Relaxed structures: Fm-3m SrO(100) on C2/m In2Ge2O7(010)

5 cells of SrO(100) on 2 of In2Ge2O7(010), with [001] along [001]; the film is strained by +2.0% and −4.5% in the plane and +0.9% along its normal. The learned potential PET-MAD placed the film on the substrate, for up to three pairs of terminations. DFT then relaxed up to 6 Å on each side of the interface, with the rest of the substrate held and the rest of the film rigid, and the same atoms of each slab alone.

The interface (20 Ge, 20 In, 105 O and 35 Sr atoms), relaxed in r2SCAN+rVV10:
180
Lattice="4.9385 0 0 2.0825 13.077 0 0 0 51.84" pbc="T T F"
O 0.713 1.854 6.545
O 2.793 4.686 6.54
O 4.223 8.393 6.545
O 6.304 11.224 6.54
In 4.224 3.272 6.755
In 2.796 9.811 6.755
O 2.47 0.001 7.624
O 1.042 6.54 7.624
Ge 1.623 1.478 8.009
Ge 1.888 5.064 8.008
Ge 5.133 8.017 8.009
Ge 5.399 11.602 8.008
O 2.998 2.545 8.305
O 5.451 3.999 8.306
O 1.57 9.083 8.305
O 4.023 10.538 8.306
O 0.666 1.473 9.492
O 2.844 5.066 9.491
O 4.176 8.011 9.492
O 6.354 11.605 9.491
In 4.224 3.271 9.906
In 2.796 9.809 9.906
In 4.938 0.001 10.849
In 3.51 6.539 10.849
O 3.551 1.701 11.134
O 4.896 4.838 11.135
O 2.123 8.24 11.134
O 3.468 11.377 11.135
O 1.216 0.591 12.569
Ge 2.546 1.733 12.569
O 1.755 3.269 12.569
Ge 0.964 4.805 12.569
O 2.294 5.948 12.569
O 4.726 7.129 12.569
Ge 6.057 8.272 12.569
O 5.266 9.808 12.569
Ge 4.475 11.344 12.569
O 5.805 12.486 12.569
O 3.518 1.696 14.033
O 4.931 4.842 14.033
O 2.09 8.235 14.033
O 3.503 11.38 14.033
In 0 0 14.273
In 3.51 6.538 14.273
In 4.224 3.269 15.268
In 2.796 9.808 15.268
O 0.707 1.573 15.509
O 2.804 4.966 15.509
O 4.217 8.111 15.509
O 6.314 11.504 15.509
O 2.469 0 16.973
Ge 1.678 1.536 16.973
O 3.009 2.679 16.973
O 5.441 3.86 16.973
Ge 1.832 5.003 16.973
O 1.041 6.538 16.973
Ge 5.189 8.074 16.973
O 1.58 9.217 16.973
O 4.013 10.398 16.973
Ge 5.343 11.541 16.973
O 0.707 1.573 18.437
O 2.804 4.966 18.437
O 4.217 8.111 18.437
O 6.314 11.504 18.437
In 4.224 3.269 18.678
In 2.796 9.808 18.678
In 0 0 19.672
In 3.51 6.538 19.672
O 3.518 1.696 19.913
O 4.931 4.842 19.913
O 2.09 8.235 19.913
O 3.503 11.38 19.913
O 1.216 0.591 21.377
Ge 2.546 1.733 21.377
O 1.755 3.269 21.377
Ge 0.964 4.805 21.377
O 2.294 5.948 21.377
O 4.726 7.129 21.377
Ge 6.057 8.272 21.377
O 5.266 9.808 21.377
Ge 4.475 11.344 21.377
O 5.805 12.486 21.377
O 3.529 1.711 22.817
O 4.906 4.872 22.823
O 2.09 8.211 22.843
O 3.468 11.327 22.808
In 0.026 0 23.089
In 3.516 6.555 23.088
In 4.235 3.309 24.023
In 2.738 9.761 24.075
O 0.736 1.7 24.186
O 6.33 11.463 24.305
O 2.833 5.141 24.497
O 4.188 7.99 24.483
O 4.338 12.989 25.228
Ge 1.723 1.509 25.623
O 3.189 2.465 25.675
O 5.532 3.978 25.675
O 3.916 10.448 25.707
Ge 5.254 11.598 25.682
O 1.454 9.125 25.823
Ge 1.905 5.122 25.988
Ge 5.013 8.028 26.045
O 5.865 6.517 26.549
O 0.868 1.541 27.135
In 4.434 3.171 27.249
O 6.039 11.598 27.235
In 2.637 10.063 27.314
O 2.846 4.627 27.373
O 3.929 8.287 27.399
Sr 0.307 0.363 29.218
Sr 5 6.02 29.206
O 4.881 3.31 29.262
O 2.69 10.689 29.294
Sr 2.437 3.313 29.713
Sr 5.089 10.878 29.692
O 2.762 0.447 29.764
Sr 2.664 8.17 29.889
O 2.51 5.78 29.96
O 5.191 8.382 29.995
Sr 2.765 0.507 32.186
O 2.619 3.118 32.218
O 4.975 10.96 32.236
O 0.296 0.475 32.291
Sr 5.09 3.125 32.336
Sr 2.59 5.707 32.345
O 5.055 5.648 32.44
Sr 5.056 8.272 32.379
O 2.591 8.41 32.373
Sr 2.502 10.975 32.381
Sr 0.299 0.491 34.914
O 2.768 0.491 34.914
Sr 2.691 3.107 34.914
O 5.16 3.107 34.914
O 2.613 5.722 34.914
Sr 5.082 5.722 34.914
Sr 2.536 8.338 34.914
O 5.005 8.338 34.914
O 2.458 10.953 34.914
Sr 4.928 10.953 34.914
O 0.299 0.491 37.512
Sr 2.768 0.491 37.512
O 2.691 3.107 37.512
Sr 5.16 3.107 37.512
Sr 2.613 5.722 37.512
O 5.082 5.722 37.512
O 2.536 8.338 37.512
Sr 5.005 8.338 37.512
Sr 2.458 10.953 37.512
O 4.928 10.953 37.512
Sr 0.299 0.491 40.111
O 2.768 0.491 40.111
Sr 2.691 3.107 40.111
O 5.16 3.107 40.111
O 2.613 5.722 40.111
Sr 5.082 5.722 40.111
Sr 2.536 8.338 40.111
O 5.005 8.338 40.111
O 2.458 10.953 40.111
Sr 4.928 10.953 40.111
O 0.298 0.488 42.706
Sr 2.767 0.494 42.709
O 2.69 3.104 42.706
Sr 5.159 3.109 42.709
Sr 2.612 5.724 42.709
O 5.082 5.719 42.706
O 2.535 8.335 42.706
Sr 5.004 8.34 42.709
O 4.927 10.95 42.706
Sr 2.458 10.955 42.709
O 2.766 0.481 45.204
O 5.158 3.097 45.204
O 2.612 5.712 45.204
O 5.004 8.328 45.204
O 2.457 10.943 45.204
Sr 0.297 0.489 45.283
Sr 2.689 3.105 45.283
Sr 5.081 5.72 45.283
Sr 2.535 8.335 45.283
Sr 4.926 10.951 45.283

The strained slab of Fm-3m SrO(100) alone (35 O and 35 Sr atoms), relaxed in r2SCAN+rVV10:
70
Lattice="4.9385 0 0 2.0825 13.077 0 0 0 28.8" pbc="T T F"
Sr 0.272 0.475 6.648
Sr 2.664 3.091 6.648
Sr 5.056 5.706 6.648
Sr 2.509 8.322 6.648
Sr 4.901 10.937 6.648
O 2.742 0.472 6.711
O 5.134 3.087 6.711
O 2.587 5.703 6.711
O 4.979 8.318 6.711
O 2.432 10.934 6.711
O 0.273 0.475 9.187
Sr 2.742 0.476 9.215
O 2.664 3.091 9.187
Sr 5.134 3.091 9.215
Sr 2.587 5.707 9.215
O 5.056 5.706 9.187
O 2.51 8.321 9.187
Sr 4.979 8.322 9.215
Sr 2.432 10.938 9.215
O 4.902 10.937 9.187
Sr 0.273 0.477 11.801
O 2.742 0.477 11.801
Sr 2.665 3.092 11.801
O 5.134 3.092 11.801
O 2.588 5.708 11.801
Sr 5.057 5.708 11.801
Sr 2.51 8.323 11.801
O 4.98 8.323 11.801
O 2.433 10.938 11.801
Sr 4.902 10.938 11.801
O 0.273 0.477 14.4
Sr 2.742 0.477 14.4
O 2.665 3.092 14.4
Sr 5.134 3.092 14.4
Sr 2.588 5.708 14.4
O 5.057 5.708 14.4
O 2.51 8.323 14.4
Sr 4.98 8.323 14.4
Sr 2.433 10.938 14.4
O 4.902 10.938 14.4
Sr 0.273 0.477 16.998
O 2.742 0.477 16.998
Sr 2.665 3.092 16.998
O 5.134 3.092 16.998
O 2.588 5.708 16.998
Sr 5.057 5.708 16.998
Sr 2.51 8.323 16.998
O 4.98 8.323 16.998
O 2.433 10.938 16.998
Sr 4.902 10.938 16.998
O 0.273 0.474 19.593
Sr 2.742 0.479 19.596
O 2.664 3.089 19.593
Sr 5.133 3.094 19.596
Sr 2.587 5.71 19.596
O 5.056 5.705 19.593
O 2.51 8.32 19.593
Sr 4.979 8.325 19.596
Sr 2.432 10.941 19.596
O 4.902 10.935 19.593
O 2.741 0.467 22.091
O 5.133 3.082 22.091
O 2.586 5.698 22.091
O 4.978 8.313 22.091
O 2.432 10.928 22.091
Sr 0.272 0.475 22.171
Sr 2.664 3.09 22.171
Sr 5.056 5.705 22.171
Sr 2.509 8.321 22.171
Sr 4.901 10.936 22.171
